Relaxed structures from a DFT study of a vacancy of W beside an adatom of H in free-standing monolayer 2H-WSe2

They can include metastable forms and reference structures, such as a clean host or a free molecule. Learned potentials proposed many of the starting structures, and made any amorphous part.

A slab (HSe72W35, net moment 1 μB), relaxed in HSE06:
108
Lattice="19.7233 0 0 -9.8616 17.0809 0 0 0 19" pbc="T T F"
Se 3.241 1.86 7.238
Se 6.571 1.887 7.246
Se -0.01 2.087 7.154
Se 4.926 4.742 7.241
Se -1.661 4.805 7.232
Se 1.654 4.847 7.203
Se 0.001 7.635 7.243
Se -4.864 16.09 7.234
Se 9.865 1.894 7.267
Se 13.157 1.886 7.285
Se 16.471 1.853 7.319
Se 8.216 4.739 7.259
Se 11.503 4.737 7.267
Se 14.79 4.729 7.267
Se -3.294 7.611 7.252
Se 3.299 7.624 7.253
Se 6.577 7.594 7.267
Se 9.857 7.589 7.271
Se 13.142 7.588 7.263
Se -4.927 10.435 7.26
Se 8.217 10.446 7.3
Se 11.491 10.441 7.286
Se -1.635 10.452 7.258
Se 1.656 10.46 7.268
Se 4.941 10.451 7.285
Se -6.568 13.269 7.28
Se -3.268 13.273 7.262
Se 0.018 13.29 7.271
Se 3.306 13.294 7.305
Se 6.587 13.297 7.339
Se -8.173 16.098 7.308
Se -1.622 16.125 7.263
Se 1.655 16.13 7.286
Se 4.934 16.118 7.322
Se 9.853 13.316 7.355
Se 8.407 16.243 7.697
W 1.587 2.949 8.829
W 9.864 0.001 8.934
W 4.909 2.831 8.887
W 8.207 2.839 8.918
W 11.503 2.843 8.934
W 14.796 2.841 8.945
W -1.632 2.943 8.914
W -3.298 5.721 8.916
W 0 5.738 8.893
W 3.293 5.719 8.902
W 6.564 5.684 8.916
W 9.857 5.687 8.925
W 13.148 5.69 8.925
W -4.933 8.541 8.921
W 4.934 8.543 8.932
W 8.216 8.53 8.941
W 11.504 8.53 8.933
W -1.644 8.557 8.916
W 1.648 8.558 8.919
W -6.558 11.364 8.935
W -3.278 11.381 8.925
W 0.006 11.393 8.93
W -4.903 14.219 8.927
W -1.631 14.229 8.928
W -6.533 16.976 8.873
W -3.272 17.074 8.917
W 13.139 0.002 8.964
W 3.29 11.386 8.95
W 6.568 11.371 8.972
W 9.86 11.378 8.973
W -8.172 14.18 8.997
W 1.645 14.234 8.95
W 4.926 14.232 8.997
W 6.519 17.036 9.024
W 8.191 14.175 9.062
Se -0.009 1.927 10.447
Se 3.198 1.861 10.479
Se 6.543 1.897 10.569
Se 9.847 1.902 10.59
Se 13.143 1.912 10.611
Se 16.476 1.93 10.599
Se 4.911 4.72 10.562
Se 8.205 4.735 10.579
Se 11.501 4.745 10.588
Se -1.642 4.816 10.577
Se 1.64 4.782 10.553
Se 14.795 4.753 10.588
Se -3.287 7.607 10.582
Se 0.001 7.612 10.575
Se 3.285 7.594 10.581
Se 6.567 7.569 10.591
Se 9.862 7.575 10.594
Se 13.152 7.584 10.588
Se -4.915 10.424 10.592
Se -1.639 10.439 10.588
Se 1.638 10.436 10.598
Se 4.918 10.414 10.616
Se 8.216 10.407 10.623
Se 11.522 10.414 10.605
Se -6.51 13.236 10.615
Se -3.268 13.273 10.591
Se -0.003 13.281 10.601
Se 3.265 13.271 10.628
Se -8.166 16.07 10.575
Se -4.903 16.116 10.588
Se -1.641 16.13 10.589
Se 1.622 16.133 10.612
Se 6.531 13.224 10.679
Se 9.902 13.248 10.668
Se 4.864 16.125 10.671
Se 8.179 16.098 10.766
H 7.285 15.607 11.846

A slab (HSe72W35, net moment 1 μB), relaxed in HSE06:
108
Lattice="19.7233 0 0 -9.8616 17.0809 0 0 0 19" pbc="T T F"
Se -0.01 2.101 7.618
Se 3.245 1.855 7.738
Se 6.571 1.884 7.74
Se 4.93 4.737 7.726
Se 8.218 4.737 7.745
Se 14.792 4.727 7.744
Se -1.663 4.819 7.701
Se 1.657 4.841 7.683
Se -3.297 7.616 7.732
Se 0 7.639 7.72
Se 3.299 7.624 7.731
Se 6.58 7.592 7.75
Se 13.142 7.588 7.748
Se -1.641 10.457 7.743
Se 1.652 10.462 7.749
Se -4.881 16.095 7.746
Se 16.475 1.841 7.787
Se 9.865 1.892 7.754
Se 13.158 1.881 7.765
Se 11.505 4.734 7.75
Se 9.859 7.589 7.756
Se -4.932 10.441 7.751
Se 4.939 10.45 7.767
Se 8.219 10.446 7.788
Se 11.492 10.444 7.778
Se -6.579 13.282 7.788
Se -3.279 13.28 7.76
Se 0.01 13.292 7.759
Se 3.302 13.292 7.792
Se 6.581 13.292 7.821
Se -1.629 16.126 7.757
Se 1.652 16.128 7.772
Se 4.929 16.107 7.803
Se 9.854 13.321 7.861
Se -8.228 16.139 7.887
Se 8.39 16.225 8.178
W 1.599 2.951 9.322
W 9.864 0 9.423
W 13.142 0 9.447
W 4.912 2.833 9.382
W 8.21 2.838 9.407
W 11.508 2.84 9.418
W 14.804 2.835 9.418
W -1.62 2.945 9.364
W -3.297 5.721 9.392
W 0 5.74 9.367
W 3.295 5.721 9.381
W 6.567 5.684 9.4
W 9.859 5.685 9.41
W 13.152 5.687 9.406
W 4.934 8.54 9.412
W 8.216 8.528 9.426
W 11.505 8.529 9.42
W 14.79 8.541 9.406
W -1.645 8.558 9.396
W 1.647 8.558 9.397
W -6.56 11.366 9.431
W -3.282 11.382 9.416
W 0.003 11.393 9.415
W 3.287 11.382 9.433
W -4.909 14.221 9.435
W -1.634 14.229 9.421
W 1.641 14.232 9.437
W -6.535 16.988 9.397
W -3.273 17.076 9.415
W 6.564 11.369 9.457
W 9.859 11.376 9.467
W -8.176 14.182 9.52
W 4.925 14.226 9.483
W 6.52 17.021 9.498
W 8.172 14.155 9.559
Se 0.003 1.941 10.923
Se 3.204 1.878 10.988
Se 4.912 4.728 11.047
Se -1.639 4.807 11.046
Se 1.641 4.793 11.032
H 9.306 16.599 11.037
Se 6.549 1.902 11.064
Se 9.854 1.903 11.078
Se 13.154 1.911 11.09
Se 16.498 1.918 11.06
Se 8.208 4.737 11.065
Se 11.506 4.743 11.071
Se 14.802 4.745 11.064
Se -3.286 7.604 11.062
Se 0 7.61 11.052
Se 3.283 7.595 11.061
Se 6.566 7.569 11.074
Se 9.862 7.573 11.08
Se 13.155 7.579 11.072
Se -4.915 10.419 11.083
Se -1.639 10.436 11.074
Se 1.635 10.432 11.08
Se 4.913 10.408 11.098
Se 8.212 10.402 11.111
Se 11.521 10.41 11.098
Se -6.509 13.228 11.123
Se -3.267 13.271 11.088
Se -0.004 13.279 11.09
Se 3.261 13.266 11.112
Se -4.898 16.119 11.096
Se -1.638 16.13 11.082
Se 1.625 16.133 11.097
Se 6.512 13.206 11.179
Se 9.886 13.243 11.169
Se -8.121 16.045 11.156
Se 4.862 16.121 11.159
Se 7.992 15.983 11.382

A slab (HSe72W35, net moment 3 μB), relaxed in HSE06:
108
Lattice="19.7233 0 0 -9.8616 17.0809 0 0 0 19" pbc="T T F"
Se 0.061 1.944 7.23
Se 3.313 1.908 7.214
Se 6.593 1.899 7.228
Se 9.875 1.895 7.24
Se 8.229 4.746 7.234
Se 11.515 4.736 7.24
Se 14.803 4.717 7.24
Se -1.633 4.76 7.212
Se 1.661 4.8 7.198
Se 4.945 4.759 7.226
Se -3.29 7.593 7.228
Se 0.001 7.608 7.224
Se 3.294 7.607 7.228
Se 6.582 7.598 7.239
Se 9.864 7.593 7.24
Se 13.148 7.586 7.232
Se -4.939 10.441 7.231
Se -1.647 10.442 7.228
Se 1.64 10.444 7.239
Se 11.492 10.447 7.249
Se -6.581 13.295 7.232
Se -3.288 13.284 7.233
Se -0.002 13.283 7.24
Se -4.904 16.121 7.209
Se -1.637 16.13 7.233
Se 16.488 1.834 7.302
Se 13.165 1.88 7.258
Se 4.923 10.436 7.251
Se 8.211 10.446 7.261
Se 3.279 13.278 7.27
Se 6.548 13.274 7.288
Se 9.835 13.321 7.301
Se 1.637 16.124 7.256
Se 4.894 16.098 7.278
Se -8.23 16.178 7.296
Se 8.311 16.19 7.625
W 3.352 0.006 8.876
W 9.854 0 8.906
W 8.23 2.848 8.895
W 11.515 2.84 8.907
W 14.808 2.83 8.917
W -1.586 2.904 8.905
W 1.688 2.919 8.855
W 4.948 2.857 8.882
W -3.281 5.692 8.889
W 0.005 5.709 8.88
W 3.297 5.713 8.887
W 6.584 5.696 8.894
W 9.869 5.692 8.898
W 13.161 5.688 8.896
W -1.646 8.546 8.888
W 1.644 8.544 8.893
W 4.929 8.536 8.903
W 8.221 8.538 8.908
W 11.51 8.536 8.899
W 14.789 8.54 8.891
W -6.574 11.392 8.899
W -3.291 11.384 8.892
W -0.01 11.385 8.9
W 3.274 11.373 8.918
W 6.551 11.362 8.932
W 9.856 11.387 8.927
W -8.194 14.224 8.923
W -4.931 14.238 8.893
W -1.646 14.233 8.897
W 1.625 14.225 8.919
W -3.279 17.078 8.89
W 3.263 17.072 8.933
W 8.146 14.143 9.012
W 4.9 14.216 8.959
W 6.475 17 8.983
Se 0.031 1.869 10.437
Se 3.292 1.908 10.526
Se 6.58 1.901 10.55
Se 4.938 4.749 10.55
Se -3.287 7.593 10.549
Se -0.002 7.598 10.549
Se -8.244 16.184 10.469
Se 9.862 1.9 10.565
Se 13.152 1.903 10.581
Se 16.488 1.896 10.564
Se 8.225 4.744 10.557
Se 11.514 4.746 10.559
Se 14.806 4.742 10.56
Se -1.628 4.782 10.563
Se 1.65 4.771 10.553
Se 3.283 7.591 10.56
Se 6.577 7.583 10.564
Se 9.87 7.585 10.563
Se 13.156 7.586 10.557
Se -4.931 10.436 10.555
Se -1.654 10.434 10.557
Se 1.624 10.427 10.567
Se 4.906 10.407 10.583
Se 8.217 10.419 10.584
Se 11.516 10.429 10.566
Se 6.503 13.204 10.645
Se -6.552 13.287 10.574
Se -3.291 13.282 10.554
Se -0.022 13.275 10.57
Se 3.243 13.257 10.595
Se 9.895 13.273 10.605
Se -4.918 16.13 10.565
Se -1.653 16.13 10.562
Se 1.607 16.125 10.582
Se 4.836 16.102 10.644
Se 8.146 16.066 10.71
H 7.273 15.567 11.802

A slab (HSe72W35, net moment 1 μB), relaxed in HSE06:
108
Lattice="19.7233 0 0 -9.8616 17.0809 0 0 0 19" pbc="T T F"
Se -0.015 2.115 7.128
Se -1.668 4.821 7.241
Se 1.655 4.839 7.222
Se 16.466 1.84 7.323
Se 3.246 1.856 7.273
Se 6.569 1.882 7.282
Se 9.861 1.89 7.297
Se 13.152 1.881 7.307
Se 4.929 4.737 7.269
Se 8.215 4.736 7.29
Se 11.501 4.734 7.295
Se 14.788 4.729 7.287
Se -3.3 7.614 7.278
Se -0.002 7.639 7.264
Se 3.298 7.624 7.277
Se 6.577 7.592 7.297
Se 9.855 7.588 7.303
Se 13.139 7.587 7.294
Se -4.935 10.439 7.296
Se 4.939 10.45 7.315
Se 8.217 10.445 7.338
Se 11.489 10.441 7.325
Se -1.643 10.455 7.289
Se 1.651 10.46 7.296
Se -6.586 13.283 7.334
Se -3.282 13.277 7.303
Se 0.008 13.29 7.303
Se 3.301 13.289 7.335
Se -4.884 16.093 7.286
Se -1.634 16.124 7.3
Se 1.647 16.126 7.314
Se 4.925 16.107 7.343
Se 6.586 13.292 7.372
Se 9.855 13.314 7.406
Se -8.236 16.147 7.422
Se 8.396 16.225 7.716
W 4.91 2.831 8.923
W -1.619 2.937 8.891
W 1.597 2.944 8.857
W -3.299 5.717 8.936
W -0.002 5.736 8.906
W 3.292 5.717 8.923
W 6.563 5.683 8.945
W -1.647 8.555 8.941
W 1.644 8.556 8.943
W -6.542 16.988 8.932
W 9.859 -0.002 8.966
W 13.136 -0.002 8.987
W 8.207 2.837 8.951
W 11.503 2.839 8.961
W 14.799 2.836 8.958
W 9.856 5.684 8.956
W 13.149 5.685 8.951
W 4.931 8.54 8.959
W 8.214 8.527 8.974
W 11.503 8.526 8.967
W 14.788 8.539 8.952
W -6.563 11.364 8.976
W -3.284 11.38 8.96
W 0.001 11.391 8.96
W 3.286 11.382 8.98
W 6.562 11.368 9.006
W 9.859 11.373 9.016
W -4.911 14.22 8.977
W -1.638 14.228 8.965
W 1.639 14.231 8.98
W 4.922 14.228 9.026
W 6.514 17.022 9.039
W -3.279 17.075 8.958
W -8.185 14.184 9.068
W 8.187 14.16 9.104
Se 0.008 1.888 10.421
Se 3.202 1.876 10.526
Se 6.545 1.9 10.606
Se 9.85 1.901 10.621
Se 13.15 1.91 10.631
Se 16.494 1.923 10.595
Se 4.908 4.724 10.59
Se 8.205 4.734 10.61
Se 11.503 4.74 10.616
Se 14.799 4.743 10.608
Se -1.636 4.793 10.583
Se 1.636 4.783 10.569
Se -3.287 7.6 10.608
Se -0.002 7.604 10.596
Se 3.28 7.59 10.606
Se 6.563 7.566 10.621
Se 9.86 7.57 10.627
Se 13.153 7.576 10.618
Se -4.917 10.418 10.628
Se -1.641 10.434 10.618
Se 1.633 10.43 10.625
Se 4.911 10.408 10.647
Se 11.522 10.406 10.645
Se -3.27 13.27 10.631
Se -0.006 13.278 10.634
Se -4.909 16.118 10.637
Se -1.644 16.129 10.625
Se 1.621 16.132 10.64
Se 8.209 10.4 10.659
Se -6.511 13.229 10.666
Se 6.519 13.218 10.716
Se 9.89 13.234 10.722
Se 3.26 13.267 10.657
Se -8.154 16.053 10.667
Se 4.862 16.124 10.695
Se 8.174 16.093 10.791
H 7.283 15.602 11.872

A slab (HSe72W35, charge +2, net moment 1 μB), relaxed in HSE06:
108
Lattice="19.7233 0 0 -9.8616 17.0809 0 0 0 19" pbc="T T F"
Se 3.29 1.899 7.184
Se 6.592 1.901 7.201
Se 9.872 1.899 7.22
Se 13.157 1.888 7.25
Se 0.031 1.961 7.228
Se 8.226 4.748 7.216
Se 11.507 4.74 7.224
Se 14.79 4.726 7.225
Se -1.646 4.766 7.193
Se 1.658 4.822 7.168
Se 4.943 4.758 7.202
Se -3.291 7.594 7.208
Se 0.002 7.611 7.209
Se 3.298 7.61 7.215
Se 6.581 7.598 7.221
Se 9.859 7.594 7.224
Se 13.142 7.587 7.211
Se -4.93 10.432 7.208
Se -1.636 10.442 7.208
Se 1.65 10.447 7.223
Se 4.932 10.441 7.244
Se 8.214 10.448 7.249
Se 11.489 10.444 7.225
Se -6.555 13.27 7.19
Se -3.269 13.276 7.208
Se 0.012 13.285 7.223
Se -8.143 16.12 7.223
Se -4.856 16.104 7.165
Se -1.62 16.131 7.214
Se 1.648 16.13 7.244
Se 16.465 1.843 7.297
Se 3.294 13.288 7.267
Se 6.549 13.278 7.28
Se 9.828 13.335 7.295
Se 4.913 16.112 7.281
Se 8.328 16.195 7.627
W 1.65 2.944 8.82
W -6.485 17.037 8.82
W 6.587 0.001 8.867
W 9.86 0.008 8.892
W 13.131 -0.001 8.928
W 4.936 2.849 8.853
W 8.222 2.846 8.877
W 11.503 2.846 8.896
W 14.796 2.846 8.914
W -1.629 2.923 8.904
W -3.29 5.696 8.875
W 0.003 5.704 8.865
W 3.296 5.702 8.868
W 6.577 5.696 8.878
W 9.864 5.694 8.884
W 13.151 5.695 8.882
W -1.647 8.547 8.871
W 1.647 8.547 8.879
W 4.938 8.534 8.892
W 8.217 8.538 8.896
W 11.508 8.54 8.882
W 14.787 8.536 8.871
W -6.573 11.383 8.874
W -3.282 11.379 8.871
W -0.001 11.386 8.885
W 3.28 11.376 8.909
W 6.566 11.371 8.928
W 9.863 11.39 8.913
W -8.143 14.206 8.898
W -4.92 14.23 8.863
W -1.635 14.232 8.878
W 1.631 14.233 8.909
W 4.922 14.228 8.96
W 8.127 14.162 9.005
W 6.467 17.038 9.006
Se 0.008 1.876 10.406
Se -8.236 16.154 10.394
Se 3.26 1.881 10.471
Se 6.568 1.901 10.53
Se 4.932 4.736 10.531
Se 8.218 4.744 10.542
Se 1.645 4.772 10.54
Se 11.505 4.752 10.55
Se -3.29 7.599 10.535
Se -0.003 7.6 10.534
Se 3.286 7.587 10.544
Se 9.869 7.586 10.55
Se 13.152 7.592 10.545
Se -4.925 10.431 10.535
Se -1.648 10.435 10.543
Se -3.281 13.277 10.533
Se -4.904 16.118 10.539
Se -1.648 16.132 10.543
Se 9.852 1.905 10.556
Se 13.136 1.915 10.576
Se 16.455 1.922 10.586
Se -1.639 4.802 10.558
Se 14.793 4.761 10.553
Se 6.577 7.578 10.556
Se 1.628 10.428 10.559
Se 4.913 10.406 10.575
Se 8.227 10.418 10.576
Se 11.52 10.43 10.552
Se 6.508 13.206 10.649
Se -6.523 13.261 10.556
Se -0.017 13.276 10.559
Se 3.25 13.263 10.587
Se 9.893 13.289 10.584
Se 1.607 16.131 10.575
Se 4.83 16.113 10.649
Se 8.123 16.076 10.732
H 7.268 15.581 11.835

A slab (HSe72W35, charge -1), relaxed in r2SCAN+rVV10:
108
Lattice="19.7951 0 0 -9.8975 17.143 0 0 0 19" pbc="T T F"
Se 6.578 1.891 7.23
Se 9.895 1.898 7.244
Se -0.009 2.027 7.221
Se 4.931 4.745 7.23
Se 14.844 4.746 7.25
Se -1.66 4.795 7.24
Se 8.237 4.751 7.24
Se 11.541 4.752 7.243
Se 1.653 4.851 7.199
Se -3.301 7.63 7.228
Se 3.309 7.645 7.236
Se 6.595 7.614 7.244
Se 9.89 7.613 7.244
Se 13.191 7.612 7.238
Se 0.001 7.653 7.228
Se -4.94 10.466 7.23
Se -1.635 10.483 7.232
Se 1.666 10.493 7.242
Se -6.579 13.308 7.248
Se -3.27 13.313 7.23
Se 0.025 13.334 7.242
Se -8.165 16.128 7.246
Se -4.872 16.144 7.204
Se -1.621 16.18 7.237
Se 3.21 1.847 7.268
Se 13.2 1.893 7.261
Se 16.518 1.879 7.284
Se 4.959 10.489 7.256
Se 8.244 10.478 7.265
Se 11.534 10.476 7.254
Se 3.324 13.344 7.271
Se 6.618 13.347 7.303
Se 9.891 13.355 7.291
Se 1.668 16.187 7.255
Se 4.974 16.192 7.3
Se 8.461 16.304 7.663
W 13.189 0 8.937
W 4.914 2.833 8.884
W 8.23 2.843 8.9
W 14.844 2.846 8.929
W -1.686 2.919 8.928
W 11.54 2.852 8.913
W 1.549 2.978 8.867
W -3.309 5.743 8.902
W 3.301 5.738 8.893
W 6.58 5.699 8.9
W 9.888 5.704 8.904
W 13.191 5.711 8.904
W 0.009 5.76 8.893
W -4.948 8.569 8.898
W -1.65 8.585 8.897
W 1.653 8.59 8.901
W 4.952 8.577 8.911
W 8.243 8.56 8.915
W 11.545 8.56 8.906
W -6.576 11.401 8.905
W -3.285 11.416 8.899
W 0.011 11.432 8.906
W 3.306 11.431 8.924
W 6.597 11.414 8.94
W 9.89 11.423 8.936
W 11.578 14.215 8.945
W -4.904 14.266 8.899
W -1.63 14.274 8.903
W 1.659 14.284 8.923
W -6.545 16.989 8.874
W -3.277 17.127 8.895
W 0.01 17.137 8.91
W 16.468 0 9.001
W 8.24 14.248 9.008
W 4.951 14.283 8.963
Se 3.192 1.841 10.475
Se -0.013 1.993 10.52
Se -8.172 16.123 10.538
Se 6.563 1.894 10.556
Se 9.881 1.903 10.571
Se 13.182 1.913 10.593
Se 16.505 1.946 10.614
Se 4.924 4.732 10.555
Se 8.232 4.748 10.562
Se -1.654 4.827 10.569
Se 1.648 4.824 10.573
Se 11.539 4.76 10.57
Se 14.842 4.772 10.571
Se -3.3 7.635 10.568
Se -0.001 7.647 10.566
Se 3.299 7.629 10.567
Se 6.591 7.598 10.572
Se 9.896 7.604 10.572
Se 13.197 7.614 10.567
Se 8.249 10.449 10.596
Se -4.932 10.461 10.57
Se -1.641 10.478 10.568
Se 1.65 10.479 10.578
Se 4.942 10.461 10.592
Se 11.558 10.458 10.575
Se -6.541 13.289 10.576
Se -3.272 13.313 10.568
Se 0.006 13.328 10.578
Se 3.289 13.324 10.603
Se 6.577 13.288 10.638
Se 9.938 13.306 10.627
Se -4.893 16.154 10.579
Se -1.638 16.181 10.567
Se 1.638 16.188 10.591
Se 4.905 16.19 10.634
Se 8.251 16.187 10.72
H 7.361 15.68 11.801

A slab (HSe72W35, charge -1, net moment 2 μB), relaxed in r2SCAN+rVV10:
108
Lattice="19.7951 0 0 -9.8975 17.143 0 0 0 19" pbc="T T F"
Se -0.032 2.027 7.217
Se -1.67 4.815 7.249
Se 1.648 4.836 7.226
Se 4.934 4.751 7.248
Se -4.891 16.149 7.243
Se 3.232 1.859 7.264
Se 6.583 1.893 7.252
Se 9.894 1.902 7.266
Se 13.199 1.901 7.284
Se 16.503 1.885 7.305
Se 8.239 4.755 7.263
Se 11.542 4.757 7.269
Se 14.842 4.76 7.272
Se -3.302 7.637 7.259
Se 3.305 7.644 7.256
Se 6.597 7.617 7.266
Se 9.892 7.617 7.271
Se 13.192 7.617 7.27
Se 0 7.653 7.252
Se -4.937 10.468 7.264
Se -1.637 10.485 7.262
Se 1.663 10.494 7.266
Se 4.959 10.488 7.277
Se 8.249 10.481 7.291
Se 11.543 10.475 7.281
Se -6.572 13.299 7.27
Se -3.275 13.318 7.262
Se 0.02 13.336 7.267
Se 3.321 13.345 7.293
Se 6.612 13.348 7.307
Se 9.893 13.352 7.327
Se -8.195 16.13 7.291
Se -1.628 16.181 7.261
Se 1.663 16.191 7.276
Se 4.967 16.19 7.303
Se 8.404 16.277 7.571
W 9.902 -0.002 8.933
W 4.917 2.838 8.902
W 8.231 2.847 8.923
W -1.666 2.933 8.925
W 1.567 2.936 8.873
W 11.537 2.855 8.936
W 14.842 2.864 8.948
W -3.311 5.748 8.93
W 3.301 5.736 8.912
W 6.582 5.703 8.921
W 9.889 5.708 8.93
W 13.191 5.713 8.933
W -0.003 5.754 8.912
W -4.945 8.572 8.931
W -1.648 8.586 8.926
W 1.652 8.589 8.925
W 4.951 8.575 8.932
W 8.242 8.562 8.94
W 11.545 8.565 8.937
W -6.574 11.4 8.939
W -3.285 11.421 8.931
W 0.011 11.434 8.932
W 3.305 11.43 8.944
W -4.916 14.262 8.93
W -1.633 14.278 8.93
W 1.654 14.289 8.944
W -6.57 17.031 8.893
W -3.279 17.132 8.921
W 16.446 0.004 9.003
W 6.595 11.424 8.959
W 9.902 11.419 8.962
W -8.19 14.231 8.969
W 8.227 14.236 9.013
W 4.958 14.29 8.975
W 3.294 17.141 8.954
Se -0.018 1.934 10.501
Se 3.21 1.859 10.509
Se 6.565 1.899 10.578
Se 9.88 1.905 10.595
Se 13.185 1.914 10.609
Se 16.507 1.942 10.617
Se 4.925 4.737 10.575
Se -1.653 4.82 10.594
Se 1.645 4.799 10.575
Se 8.231 4.751 10.586
Se 11.537 4.761 10.597
Se 14.842 4.778 10.601
Se -3.296 7.637 10.599
Se 0.003 7.639 10.589
Se 3.297 7.625 10.589
Se 6.589 7.6 10.595
Se 9.893 7.607 10.599
Se 13.197 7.616 10.597
Se -4.928 10.463 10.604
Se -1.638 10.48 10.597
Se 1.652 10.479 10.602
Se 4.943 10.462 10.612
Se 8.247 10.456 10.616
Se 11.561 10.459 10.609
Se -6.54 13.288 10.616
Se -3.275 13.321 10.598
Se 0.006 13.332 10.603
Se 3.292 13.329 10.617
Se 9.929 13.314 10.639
Se -8.197 16.129 10.573
Se -4.914 16.168 10.592
Se -1.642 16.186 10.594
Se 1.638 16.192 10.61
Se 6.575 13.296 10.657
Se 4.908 16.191 10.651
Se 8.264 16.2 10.694
H 7.379 15.695 11.783

A slab (HSe72W35, charge -1, net moment 4 μB), relaxed in r2SCAN+rVV10:
108
Lattice="19.7951 0 0 -9.8975 17.143 0 0 0 19" pbc="T T F"
Se 1.651 4.799 7.234
Se -4.916 16.172 7.235
Se 0.027 1.891 7.316
Se 3.298 1.903 7.255
Se 6.606 1.903 7.254
Se 9.904 1.903 7.263
Se 13.205 1.895 7.28
Se 16.518 1.87 7.31
Se 14.853 4.75 7.273
Se -1.644 4.768 7.254
Se 4.952 4.769 7.254
Se 8.252 4.764 7.26
Se 11.552 4.759 7.267
Se -3.3 7.618 7.262
Se -0.003 7.628 7.259
Se 3.3 7.629 7.257
Se 6.601 7.625 7.263
Se 9.898 7.624 7.267
Se 13.196 7.618 7.265
Se -4.95 10.475 7.262
Se -1.65 10.476 7.259
Se 1.647 10.478 7.263
Se 4.942 10.475 7.27
Se 8.245 10.487 7.281
Se 11.54 10.487 7.274
Se -6.59 13.335 7.256
Se -3.293 13.326 7.26
Se 0.001 13.329 7.263
Se 3.294 13.33 7.284
Se 6.574 13.326 7.284
Se 9.88 13.37 7.312
Se -8.248 16.221 7.322
Se -1.641 16.186 7.257
Se 1.646 16.185 7.27
Se 4.93 16.172 7.283
Se 8.316 16.23 7.527
W -1.638 2.896 8.94
W 1.669 2.923 8.907
W 4.955 2.86 8.913
W 8.251 2.856 8.922
W 11.548 2.854 8.933
W 14.851 2.852 8.947
W -3.293 5.719 8.93
W 0.004 5.724 8.922
W 3.299 5.726 8.919
W 6.599 5.717 8.922
W 9.9 5.715 8.927
W 13.2 5.714 8.931
W -4.948 8.572 8.928
W -1.652 8.575 8.925
W 1.648 8.576 8.925
W 4.946 8.569 8.929
W 8.246 8.573 8.933
W 11.549 8.574 8.931
W -6.591 11.431 8.931
W -3.297 11.424 8.926
W -0.004 11.426 8.928
W 3.288 11.418 8.938
W 6.578 11.417 8.948
W 9.896 11.435 8.948
W -8.208 14.276 8.944
W -4.938 14.283 8.924
W -1.646 14.282 8.925
W 1.636 14.281 8.938
W -6.531 17.126 8.909
W -3.289 17.136 8.919
W -0.004 17.141 8.929
W 3.28 17.13 8.948
W 8.177 14.218 8.991
W 4.931 14.275 8.964
W 6.504 17.114 8.991
Se 0.03 1.871 10.505
Se -8.259 16.231 10.511
Se 3.293 1.902 10.561
Se 6.597 1.905 10.582
Se 9.893 1.905 10.592
Se 13.19 1.906 10.605
Se 16.515 1.915 10.61
Se -1.636 4.783 10.605
Se 1.652 4.785 10.598
Se 4.948 4.761 10.582
Se 8.247 4.761 10.586
Se 11.548 4.763 10.593
Se 14.851 4.766 10.598
Se -3.298 7.622 10.593
Se -0.001 7.625 10.588
Se 3.296 7.618 10.59
Se 6.597 7.614 10.593
Se 9.899 7.618 10.593
Se 13.199 7.62 10.593
Se -4.945 10.474 10.593
Se -1.652 10.474 10.593
Se 1.638 10.469 10.598
Se 4.931 10.456 10.605
Se 8.246 10.469 10.606
Se 11.554 10.476 10.598
Se -6.572 13.333 10.607
Se -3.294 13.328 10.589
Se -0.011 13.326 10.598
Se 3.27 13.316 10.61
Se 9.915 13.343 10.611
Se -4.926 16.18 10.6
Se -1.651 16.187 10.59
Se 1.624 16.185 10.605
Se 6.546 13.282 10.651
Se 4.878 16.17 10.65
Se 8.229 16.179 10.662
H 7.363 15.677 11.766
